Relaxed structures from a DFT study of gaseous CH2FCH2F; name: 1,2-difluoroethane

They can include metastable forms and fragments. An ion may have rearranged or come apart. Learned potentials proposed many of the starting structures.

The neutral form of the molecule with SMILES FCCF (2 C, 2 F and 4 H atoms, singlet), relaxed in ωB97X-D3(BJ):
8
pbc="F F F"
F 1.381 0.545 0.95
C 0.741 -0.032 -0.137
C -0.747 -0.069 0.083
F -1.284 1.207 -0.005
H 1.122 -1.053 -0.254
H 0.985 0.558 -1.025
H -0.98 -0.467 1.075
H -1.217 -0.69 -0.686

The cation of the molecule with SMILES FCCF (2 C, 2 F and 4 H atoms, charge +1, doublet), relaxed in ωB97X-D3(BJ):
8
pbc="F F F"
F 1.458 0.416 0.911
C 0.936 -0.172 -0.115
C -0.952 0.086 0.074
F -1.131 1.356 -0.076
H 0.941 -1.264 -0.064
H 1.065 0.366 -1.057
H -1.047 -0.266 1.105
H -1.269 -0.522 -0.778

The anion of the molecule with SMILES FCCF (2 C, 2 F and 4 H atoms, charge -1, doublet), relaxed in ωB97X-D3(BJ):
8
pbc="F F F"
F 1.592 -1.353 -0.142
C 0.507 -0.488 -0.476
C -0.243 -0.029 0.702
F -1.467 2.394 0.009
H -0.115 -1.076 -1.17
H 0.927 0.357 -1.028
H -0.42 -0.75 1.497
H -0.782 0.946 0.607
